Relaxed structures from a DFT study of Nb on Se's site in free-standing monolayer 2H-WSe2

They can include metastable forms and reference structures, such as a clean host or a free molecule. Learned potentials proposed many of the starting structures, and made any amorphous part.

A slab (NbSe71W36, charge +1), relaxed in HSE06:
108
Lattice="19.7233 0 0 -9.8616 17.0809 0 0 0 19" pbc="T T F"
Se 0 1.901 7.686
Se 3.341 1.857 7.845
Se 16.382 1.857 7.845
Se 6.586 1.9 7.949
Se 13.138 1.9 7.949
Se -1.643 4.806 7.852
Se 1.643 4.806 7.852
Se 4.937 4.753 7.942
Se 14.787 4.753 7.942
Se 0 7.63 7.943
Se -8.216 16.129 7.907
Se -4.902 16.105 7.932
Se 4.902 16.105 7.932
Se 8.216 16.129 7.906
Se 9.862 1.9 7.967
Se 8.222 4.75 7.972
Se 11.502 4.75 7.972
Se -3.298 7.594 7.967
Se 3.299 7.594 7.966
Se 6.579 7.599 7.98
Se 9.862 7.598 7.986
Se 13.145 7.599 7.98
Se -4.938 10.439 7.986
Se -1.649 10.443 7.975
Se 1.649 10.443 7.975
Se 4.939 10.439 7.985
Se 8.221 10.442 7.989
Se 11.503 10.442 7.989
Se -6.585 13.284 7.973
Se -3.286 13.274 7.973
Se 0 13.279 7.974
Se 3.286 13.274 7.972
Se 6.585 13.284 7.973
Se 9.862 13.285 7.969
Se -1.635 16.125 7.962
Se 1.635 16.125 7.962
W -1.595 2.822 9.409
W 1.595 2.821 9.41
W 0 0.145 9.513
W 0 5.689 9.546
W -6.573 17.075 9.548
W 6.573 17.074 9.548
W 6.572 -0.001 9.61
W 9.862 0.001 9.627
W 13.152 -0.001 9.609
W 4.907 2.845 9.58
W 8.214 2.847 9.627
W 11.51 2.847 9.627
W 14.817 2.845 9.58
W -3.27 5.662 9.593
W 3.27 5.663 9.592
W 6.568 5.69 9.629
W 9.862 5.695 9.641
W 13.156 5.691 9.629
W -1.645 8.533 9.625
W 1.645 8.533 9.625
W 4.931 8.535 9.643
W 14.793 8.535 9.643
W -6.579 11.396 9.648
W -3.29 11.384 9.643
W 0 11.382 9.638
W 3.29 11.384 9.642
W 6.58 11.396 9.648
W 9.862 11.399 9.649
W -4.934 14.236 9.624
W -1.645 14.232 9.633
W 1.645 14.232 9.633
W 4.934 14.236 9.623
W -8.235 14.265 9.616
W 8.235 14.265 9.616
W 8.219 8.542 9.65
W 11.505 8.542 9.651
Se 3.184 1.886 11.189
Se 16.541 1.886 11.188
Se -1.571 4.648 11.229
Se 1.572 4.649 11.228
Se -8.253 16.244 11.231
Se 8.253 16.243 11.23
Se 6.54 1.9 11.266
Se 9.862 1.898 11.289
Se 13.184 1.9 11.266
Nb -0.001 2.176 11.314
Se 4.908 4.722 11.264
Se 8.21 4.739 11.294
Se 11.513 4.739 11.294
Se 14.816 4.722 11.264
Se -3.274 7.552 11.28
Se 0 7.558 11.261
Se 3.275 7.552 11.28
Se 6.569 7.581 11.304
Se 9.862 7.589 11.311
Se 13.154 7.581 11.304
Se -4.933 10.437 11.307
Se -1.644 10.426 11.299
Se 1.644 10.426 11.298
Se 4.933 10.437 11.306
Se 8.219 10.447 11.312
Se 11.504 10.447 11.312
Se -6.591 13.319 11.29
Se -3.293 13.291 11.296
Se 0 13.285 11.296
Se 3.294 13.291 11.295
Se 6.591 13.319 11.29
Se 9.862 13.321 11.293
Se -4.95 16.149 11.257
Se -1.651 16.138 11.286
Se 1.651 16.138 11.286
Se 4.951 16.149 11.256

A slab (NbSe71W36, net moment 1 μB), relaxed in HSE06:
108
Lattice="19.7233 0 0 -9.8616 17.0809 0 0 0 19" pbc="T T F"
Se 0 1.898 7.651
Se 3.314 1.879 7.806
Se 16.417 1.884 7.815
Se -1.648 4.784 7.806
Se 1.642 4.787 7.801
Se -8.185 16.106 7.804
Se 8.188 16.112 7.808
Se 6.571 1.907 7.905
Se 9.862 1.904 7.921
Se 13.153 1.907 7.907
Se 4.933 4.742 7.891
Se 8.218 4.743 7.922
Se 11.502 4.743 7.921
Se 14.786 4.742 7.888
Se -3.296 7.597 7.887
Se 0 7.627 7.863
Se 3.295 7.593 7.893
Se 6.575 7.587 7.917
Se 9.86 7.586 7.922
Se 13.145 7.588 7.913
Se -4.934 10.436 7.905
Se -1.646 10.449 7.895
Se 1.648 10.449 7.897
Se 4.935 10.436 7.91
Se 8.217 10.431 7.913
Se 11.504 10.431 7.91
Se -6.574 13.274 7.887
Se -3.281 13.281 7.897
Se 0.002 13.29 7.903
Se 3.285 13.282 7.901
Se 6.577 13.278 7.894
Se 9.86 13.274 7.878
Se -4.899 16.117 7.864
Se -1.635 16.136 7.904
Se 1.639 16.137 7.906
Se 4.904 16.12 7.868
W 0.006 0.081 9.388
W -1.565 2.815 9.399
W 1.576 2.813 9.387
W 4.888 2.843 9.539
W 14.833 2.846 9.541
W -3.277 5.679 9.525
W -0.005 5.697 9.477
W 3.27 5.672 9.529
W -1.644 8.541 9.543
W 1.642 8.541 9.546
W -4.933 14.236 9.545
W 11.495 14.248 9.522
W 8.232 14.255 9.527
W -6.575 17.072 9.48
W 6.576 17.077 9.487
W 6.569 0 9.554
W 9.862 0.002 9.574
W 13.157 0.001 9.557
W 8.209 2.845 9.58
W 11.514 2.846 9.58
W 6.563 5.686 9.574
W 9.86 5.691 9.585
W 13.157 5.688 9.571
W -4.928 8.537 9.566
W 4.926 8.535 9.571
W 8.216 8.538 9.581
W 11.505 8.538 9.578
W -6.576 11.39 9.565
W -3.288 11.387 9.562
W 0 11.389 9.561
W 3.289 11.388 9.566
W 6.577 11.391 9.57
W 9.861 11.392 9.564
W -1.644 14.236 9.564
W 1.646 14.237 9.566
W 4.935 14.239 9.55
Se -1.585 4.671 11.138
Se 1.57 4.66 11.142
Se -8.259 16.222 11.133
Se 8.268 16.236 11.138
Se 3.147 1.871 11.156
Se 6.53 1.897 11.216
Se 9.862 1.897 11.239
Se 13.193 1.899 11.218
Se 16.576 1.878 11.157
Se 4.894 4.728 11.211
Se 8.206 4.74 11.242
Se 11.516 4.742 11.241
Se 14.826 4.733 11.21
Se -3.27 7.566 11.205
Se -0.002 7.566 11.182
Se 3.266 7.562 11.208
Se 6.564 7.586 11.237
Se 9.861 7.592 11.244
Se 13.158 7.587 11.233
Se -4.93 10.439 11.226
Se -1.643 10.431 11.217
Se 1.642 10.431 11.22
Se 4.93 10.439 11.23
Se 8.22 10.447 11.233
Se 11.505 10.447 11.23
Se -6.592 13.311 11.204
Se -3.296 13.29 11.219
Se 0 13.286 11.224
Se 3.297 13.291 11.222
Se 6.596 13.315 11.209
Se 9.864 13.314 11.202
Se -4.959 16.142 11.189
Se -1.654 16.135 11.226
Se 1.655 16.136 11.227
Se 4.96 16.145 11.195
Nb 0.031 1.888 11.349

A slab (NbSe71W36, charge -1, net moment 2 μB), relaxed in HSE06:
108
Lattice="19.7233 0 0 -9.8616 17.0809 0 0 0 19" pbc="T T F"
Se 0 1.9 7.647
Se 3.313 1.878 7.782
Se 16.413 1.88 7.785
Se -1.649 4.79 7.773
Se 1.647 4.792 7.772
Se 0 7.642 7.815
Se 9.861 13.275 7.847
Se -8.2 16.116 7.789
Se -4.902 16.117 7.828
Se 4.904 16.118 7.83
Se 8.201 16.118 7.79
Se 6.574 1.906 7.871
Se 9.862 1.905 7.886
Se 13.15 1.906 7.871
Se 4.934 4.745 7.854
Se 8.219 4.744 7.888
Se 11.503 4.744 7.888
Se 14.788 4.746 7.853
Se -3.297 7.601 7.855
Se 3.297 7.6 7.856
Se 6.576 7.59 7.882
Se 9.861 7.588 7.89
Se 13.146 7.591 7.882
Se -4.934 10.44 7.873
Se 4.934 10.44 7.874
Se 8.217 10.433 7.88
Se 11.505 10.433 7.879
Se -1.647 10.455 7.859
Se 1.648 10.455 7.86
Se -6.574 13.279 7.858
Se -3.282 13.285 7.864
Se 0.001 13.294 7.867
Se 3.283 13.285 7.865
Se 6.575 13.28 7.859
Se -1.637 16.138 7.87
Se 1.638 16.138 7.871
W 0.002 0.078 9.394
W -1.574 2.828 9.372
W 1.576 2.827 9.367
W -0.001 5.725 9.442
W 9.862 0.003 9.539
W 13.156 -0.001 9.521
W 4.898 2.846 9.503
W 8.211 2.845 9.545
W 11.513 2.846 9.545
W 14.825 2.847 9.503
W -3.276 5.686 9.492
W 3.275 5.684 9.492
W 6.564 5.689 9.538
W 13.158 5.69 9.537
W -4.926 8.542 9.533
W -1.641 8.549 9.506
W 1.64 8.548 9.506
W 4.926 8.541 9.534
W 8.216 8.54 9.547
W 11.506 8.54 9.546
W -6.574 11.393 9.533
W -3.288 11.392 9.528
W 0 11.394 9.524
W 3.288 11.392 9.529
W 6.575 11.394 9.534
W 9.862 11.393 9.531
W -4.93 14.239 9.514
W -1.644 14.238 9.529
W 1.644 14.238 9.53
W 4.931 14.24 9.516
W 8.229 14.248 9.494
W 11.495 14.247 9.493
W -6.563 17.064 9.458
W -3.293 17.079 9.52
W 6.565 17.066 9.46
W 9.861 5.692 9.551
Se 3.154 1.875 11.112
Se 16.568 1.878 11.113
Se -1.567 4.672 11.101
Se 1.564 4.67 11.101
Se -0.001 7.581 11.15
Se -8.264 16.224 11.111
Se 8.267 16.226 11.113
Se 6.531 1.897 11.181
Se 9.862 1.897 11.203
Se 13.192 1.898 11.182
Se 4.893 4.731 11.174
Se 8.206 4.742 11.205
Se 11.517 4.742 11.205
Se 14.829 4.733 11.174
Se -3.266 7.571 11.171
Se 3.265 7.57 11.171
Se 6.562 7.588 11.2
Se 9.862 7.593 11.209
Se 13.161 7.589 11.199
Se -4.928 10.443 11.193
Se -1.642 10.435 11.181
Se 1.642 10.435 11.182
Se 4.928 10.443 11.194
Se 8.218 10.449 11.198
Se 11.506 10.45 11.197
Se -6.591 13.315 11.174
Se -3.294 13.292 11.185
Se 0 13.288 11.189
Se 3.295 13.292 11.186
Se 6.592 13.315 11.175
Se 9.862 13.315 11.17
Se -4.952 16.14 11.164
Se -1.653 16.136 11.191
Se 1.653 16.137 11.191
Se 4.953 16.141 11.166
Nb 0.012 1.991 11.353

A slab (NbSe71W36, charge -1, net moment 2 μB), relaxed in HSE06:
108
Lattice="19.7233 0 0 -9.8616 17.0809 0 0 0 19" pbc="T T F"
Se -0.001 1.897 7.647
Se 3.329 1.876 7.771
Se 16.415 1.89 7.792
Se 14.782 4.75 7.848
Se -1.651 4.771 7.788
Se 1.637 4.782 7.779
Se 0 7.629 7.825
Se -8.185 16.105 7.775
Se -4.889 16.107 7.815
Se 4.906 16.117 7.833
Se 8.192 16.123 7.788
Se 6.584 1.903 7.858
Se 9.864 1.901 7.876
Se 13.144 1.902 7.862
Se 4.931 4.747 7.854
Se 8.216 4.747 7.884
Se 11.499 4.747 7.882
Se -3.295 7.597 7.856
Se 3.293 7.589 7.87
Se 6.573 7.593 7.889
Se 9.857 7.592 7.891
Se 13.143 7.594 7.88
Se -4.933 10.436 7.872
Se -1.642 10.446 7.863
Se 1.651 10.444 7.87
Se 4.935 10.436 7.886
Se 8.215 10.437 7.888
Se 11.501 10.436 7.882
Se -6.572 13.272 7.854
Se -3.275 13.276 7.859
Se 0.007 13.284 7.868
Se 3.289 13.28 7.872
Se 6.581 13.283 7.872
Se 9.858 13.28 7.853
Se -1.628 16.129 7.861
Se 1.641 16.13 7.868
W 0.018 0.072 9.375
W -1.574 2.813 9.395
W 1.59 2.803 9.362
W -6.55 17.062 9.442
W 9.865 0 9.532
W 13.154 -0.001 9.518
W 16.421 0 9.463
W 4.912 2.841 9.493
W 8.214 2.843 9.536
W 11.51 2.845 9.537
W 14.811 2.851 9.496
W -0.011 5.717 9.455
W 3.267 5.667 9.502
W 6.563 5.687 9.539
W 9.858 5.693 9.548
W 13.152 5.692 9.532
W 16.44 5.682 9.492
W -4.927 8.539 9.533
W -1.641 8.541 9.512
W 1.638 8.538 9.519
W 4.924 8.536 9.545
W 11.504 8.542 9.547
W -6.572 11.391 9.533
W -3.285 11.386 9.528
W 0.002 11.387 9.529
W 3.289 11.388 9.539
W 6.576 11.395 9.546
W 9.861 11.397 9.537
W -8.22 14.246 9.491
W -4.924 14.233 9.506
W -1.639 14.232 9.525
W 1.647 14.234 9.532
W 4.933 14.242 9.523
W 8.234 14.262 9.504
W -3.284 17.075 9.508
W 8.215 8.541 9.552
Se 3.176 1.865 11.1
Se 16.543 1.895 11.114
Se 1.552 4.644 11.109
Se -1.588 4.663 11.109
Se -8.245 16.231 11.102
Se 8.268 16.253 11.115
Se 6.541 1.89 11.173
Se 9.863 1.895 11.196
Se 13.184 1.899 11.177
Se 4.897 4.72 11.175
Se 8.206 4.737 11.202
Se 11.514 4.74 11.2
Se 14.818 4.732 11.171
Se -3.271 7.565 11.173
Se -0.006 7.572 11.163
Se 3.263 7.556 11.181
Se 6.563 7.583 11.206
Se 9.861 7.591 11.21
Se 13.158 7.588 11.198
Se -4.927 10.44 11.193
Se -1.643 10.43 11.185
Se 1.641 10.429 11.19
Se 4.929 10.44 11.204
Se 8.22 10.45 11.206
Se 11.507 10.451 11.199
Se -6.583 13.314 11.17
Se -3.291 13.289 11.181
Se 0.001 13.285 11.19
Se 3.295 13.292 11.193
Se 6.596 13.322 11.183
Se 9.869 13.322 11.174
Se -4.943 16.137 11.151
Se -1.649 16.133 11.183
Se 1.653 16.136 11.189
Se 4.951 16.148 11.168
Nb 0.097 1.885 11.353

A slab (NbSe71W36, charge +1), relaxed in rev-vdW-DF2:
108
Lattice="19.8263 0 0 -9.9132 17.1701 0 0 0 19" pbc="T T F"
Se 0 1.907 7.663
Se 3.342 1.883 7.855
Se 6.616 1.913 7.948
Se 13.21 1.913 7.948
Se 16.484 1.883 7.854
Se -1.65 4.815 7.856
Se 1.651 4.814 7.857
Se 4.962 4.773 7.938
Se 14.864 4.773 7.937
Se -3.313 7.635 7.949
Se 3.313 7.634 7.949
Se 0 7.671 7.923
Se -6.61 13.345 7.949
Se 6.611 13.345 7.949
Se 9.913 13.348 7.938
Se -8.222 16.195 7.855
Se -4.922 16.196 7.921
Se 4.922 16.196 7.921
Se 8.222 16.194 7.855
Se 9.913 1.913 7.966
Se 8.264 4.772 7.967
Se 11.563 4.772 7.967
Se 6.612 7.632 7.967
Se 9.913 7.631 7.973
Se 13.214 7.633 7.967
Se -4.961 10.49 7.967
Se -1.656 10.501 7.958
Se 1.657 10.501 7.958
Se 4.961 10.49 7.967
Se 8.262 10.489 7.968
Se 11.565 10.489 7.968
Se -3.3 13.347 7.957
Se 3.3 13.346 7.957
Se 0 13.354 7.962
Se -1.643 16.216 7.957
Se 1.643 16.216 7.956
W 0.001 0.094 9.455
W -1.573 2.815 9.453
W 1.572 2.814 9.455
W 6.605 0.002 9.625
W 9.913 0.003 9.644
W 13.221 0.002 9.625
W 4.927 2.858 9.601
W 8.254 2.862 9.646
W 11.572 2.862 9.645
W 14.9 2.858 9.6
W -3.286 5.699 9.601
W 0 5.725 9.553
W 3.286 5.699 9.602
W 6.602 5.719 9.642
W 13.225 5.719 9.642
W -4.955 8.579 9.647
W -1.653 8.581 9.626
W 1.653 8.581 9.626
W 4.955 8.579 9.647
W -3.307 11.445 9.645
W 0 11.445 9.642
W 3.307 11.445 9.645
W -6.613 11.451 9.647
W 6.613 11.452 9.647
W 9.913 11.455 9.642
W -8.273 14.336 9.601
W -4.96 14.31 9.626
W -1.654 14.309 9.641
W 1.654 14.31 9.641
W 4.96 14.31 9.625
W 8.274 14.336 9.601
W -6.607 17.168 9.55
W 6.608 17.168 9.55
W 9.913 5.723 9.654
W 8.261 8.585 9.654
W 11.565 8.585 9.654
Se 3.195 1.891 11.238
Se 16.632 1.891 11.238
Se -1.582 4.68 11.24
Se 1.583 4.68 11.241
Se -8.303 16.321 11.24
Se 8.303 16.321 11.24
Nb -0.002 1.909 11.32
Se 6.571 1.91 11.305
Se 9.913 1.91 11.326
Se 13.256 1.91 11.304
Se 4.927 4.752 11.298
Se 8.252 4.766 11.329
Se 11.575 4.766 11.329
Se 14.899 4.752 11.297
Se -3.288 7.597 11.306
Se 0 7.602 11.284
Se 3.288 7.597 11.306
Se 6.602 7.624 11.33
Se 9.913 7.631 11.337
Se 13.224 7.624 11.33
Se -4.958 10.492 11.327
Se -1.652 10.483 11.32
Se 1.653 10.483 11.321
Se 4.959 10.492 11.327
Se 8.264 10.502 11.33
Se 11.563 10.502 11.33
Se -6.63 13.386 11.305
Se -3.313 13.36 11.32
Se 0 13.355 11.323
Se 3.314 13.36 11.32
Se 6.63 13.386 11.305
Se 9.913 13.389 11.298
Se -4.982 16.231 11.283
Se -1.661 16.222 11.319
Se 1.662 16.222 11.319
Se 4.983 16.231 11.283

A slab (NbSe71W36, net moment 1 μB), relaxed in rev-vdW-DF2:
108
Lattice="19.8263 0 0 -9.9132 17.1701 0 0 0 19" pbc="T T F"
Se 0 1.906 7.65
Se 3.342 1.891 7.819
Se 16.485 1.891 7.819
Se -1.651 4.806 7.818
Se 1.651 4.806 7.819
Se -8.231 16.202 7.82
Se 8.231 16.202 7.82
Se 6.62 1.914 7.901
Se 9.913 1.915 7.92
Se 13.207 1.914 7.901
Se 4.961 4.777 7.894
Se 8.263 4.776 7.925
Se 11.563 4.776 7.925
Se 14.865 4.777 7.894
Se -3.311 7.633 7.91
Se 3.311 7.633 7.91
Se 6.611 7.637 7.929
Se 9.913 7.637 7.935
Se 13.215 7.637 7.929
Se 0 7.677 7.866
Se -4.961 10.493 7.928
Se -1.657 10.502 7.915
Se 1.657 10.502 7.915
Se 4.961 10.493 7.928
Se 8.262 10.495 7.931
Se 11.565 10.495 7.931
Se -3.301 13.35 7.914
Se 3.301 13.35 7.914
Se -6.612 13.351 7.911
Se 0 13.356 7.917
Se 6.612 13.351 7.911
Se 9.913 13.354 7.903
Se -4.929 16.2 7.879
Se -1.644 16.216 7.911
Se 1.644 16.216 7.911
Se 4.929 16.2 7.879
W 0 0.084 9.429
W -1.572 2.815 9.424
W 1.572 2.815 9.425
W 3.308 0.005 9.515
W 16.518 0.005 9.514
W 0 5.748 9.512
W 6.607 0.003 9.579
W 9.913 0.004 9.597
W 13.219 0.003 9.579
W 4.937 2.861 9.554
W 8.257 2.863 9.6
W 11.57 2.863 9.6
W 14.889 2.861 9.554
W -3.284 5.699 9.56
W 3.285 5.699 9.56
W 6.601 5.722 9.599
W 9.913 5.726 9.611
W 13.226 5.722 9.599
W -4.951 8.582 9.606
W -1.647 8.583 9.582
W 1.647 8.583 9.582
W 4.951 8.582 9.606
W 8.26 8.589 9.615
W 11.566 8.589 9.615
W -3.305 11.449 9.603
W 0 11.448 9.597
W 3.305 11.45 9.602
W -6.611 11.456 9.608
W 6.611 11.456 9.608
W 9.913 11.46 9.605
W -8.272 14.341 9.565
W -4.958 14.313 9.584
W -1.653 14.311 9.597
W 1.653 14.311 9.597
W 4.958 14.313 9.584
W 8.272 14.341 9.565
Se 3.199 1.9 11.188
Se 16.628 1.9 11.188
Se -1.567 4.673 11.195
Se 1.567 4.673 11.195
Se 0 7.611 11.248
Se -4.98 16.235 11.24
Se 4.98 16.235 11.24
Se -8.304 16.329 11.205
Se 8.304 16.329 11.205
Se 6.575 1.911 11.259
Se 9.913 1.91 11.28
Se 13.252 1.911 11.259
Se 4.925 4.752 11.254
Se 8.251 4.767 11.284
Se 11.575 4.767 11.284
Se 14.901 4.752 11.254
Se -3.283 7.597 11.262
Se 3.283 7.597 11.262
Se 6.599 7.626 11.288
Se 9.913 7.633 11.295
Se 13.227 7.626 11.288
Se -4.955 10.495 11.286
Se -1.651 10.484 11.275
Se 1.651 10.484 11.275
Se 4.955 10.495 11.286
Se 8.262 10.506 11.291
Se 11.564 10.506 11.291
Se -6.627 13.392 11.266
Se -3.311 13.363 11.277
Se 0 13.357 11.278
Se 3.311 13.363 11.277
Se 6.627 13.392 11.265
Se 9.913 13.395 11.261
Se -1.66 16.224 11.273
Se 1.66 16.224 11.272
Nb 0 1.919 11.35

A slab (NbSe71W36, charge -1, net moment 2 μB), relaxed in rev-vdW-DF2:
108
Lattice="19.8263 0 0 -9.9132 17.1701 0 0 0 19" pbc="T T F"
Se -0.001 1.908 7.644
Se 3.333 1.89 7.811
Se 16.493 1.891 7.812
Se -1.652 4.803 7.811
Se 1.651 4.803 7.812
Se 0 7.674 7.846
Se -8.231 16.2 7.811
Se -4.918 16.194 7.846
Se 4.92 16.195 7.847
Se 8.232 16.201 7.812
Se 6.614 1.911 7.89
Se 9.913 1.91 7.907
Se 13.212 1.911 7.89
Se 4.96 4.772 7.88
Se 8.262 4.769 7.912
Se 11.563 4.769 7.911
Se 14.866 4.772 7.879
Se -3.31 7.634 7.89
Se 3.31 7.634 7.891
Se 6.609 7.633 7.912
Se 9.913 7.631 7.919
Se 13.216 7.633 7.911
Se -4.959 10.492 7.906
Se -1.654 10.5 7.894
Se 1.655 10.5 7.895
Se 4.959 10.492 7.908
Se 8.26 10.491 7.912
Se 11.566 10.491 7.911
Se -6.609 13.348 7.89
Se -3.299 13.349 7.894
Se 3.299 13.349 7.895
Se 6.61 13.348 7.891
Se 0 13.355 7.898
Se 9.913 13.351 7.88
Se -1.644 16.214 7.894
Se 1.645 16.215 7.895
W 0.001 0.098 9.425
W -1.568 2.814 9.425
W 1.567 2.812 9.424
W 4.933 2.857 9.542
W 14.893 2.858 9.542
W -3.29 5.706 9.542
W 3.289 5.704 9.542
W -0.001 5.757 9.503
W -8.269 14.33 9.542
W 8.27 14.331 9.543
W -6.579 17.153 9.502
W 6.58 17.154 9.503
W 9.913 -0.001 9.582
W 8.255 2.857 9.586
W 11.571 2.857 9.586
W 6.6 5.718 9.583
W 9.913 5.722 9.596
W 13.226 5.719 9.583
W -4.95 8.582 9.586
W -1.646 8.584 9.563
W 1.645 8.584 9.563
W 4.95 8.582 9.587
W 8.26 8.586 9.596
W 11.567 8.586 9.596
W -3.303 11.447 9.582
W 0 11.447 9.578
W 3.304 11.447 9.583
W -6.608 11.454 9.586
W 6.608 11.454 9.587
W 9.913 11.456 9.583
W -4.954 14.314 9.562
W -1.652 14.308 9.578
W 1.652 14.308 9.578
W 4.954 14.315 9.563
W -3.309 17.165 9.562
W 3.309 17.165 9.563
Se 3.185 1.884 11.176
Se 6.571 1.904 11.244
Se 13.255 1.905 11.244
Se 16.641 1.886 11.177
Se -1.574 4.678 11.176
Se 1.572 4.676 11.177
Se 4.923 4.75 11.239
Se 14.903 4.75 11.239
Se -3.283 7.601 11.244
Se 0 7.617 11.235
Se 3.282 7.6 11.244
Se -6.624 13.389 11.243
Se 6.625 13.389 11.244
Se 9.914 13.393 11.239
Se -4.969 16.223 11.235
Se 4.969 16.224 11.235
Se -8.3 16.33 11.176
Se 8.302 16.332 11.177
Se 9.913 1.905 11.265
Se 8.25 4.763 11.268
Se 11.576 4.763 11.268
Se 6.598 7.625 11.268
Se 9.913 7.631 11.276
Se 13.228 7.625 11.268
Se -4.954 10.494 11.265
Se -1.651 10.484 11.256
Se 1.65 10.484 11.256
Se 4.954 10.494 11.266
Se 8.261 10.505 11.268
Se 11.566 10.505 11.268
Se -3.311 13.36 11.255
Se 0 13.355 11.259
Se 3.311 13.36 11.256
Se -1.661 16.219 11.255
Se 1.661 16.219 11.256
Nb 0.001 1.908 11.356
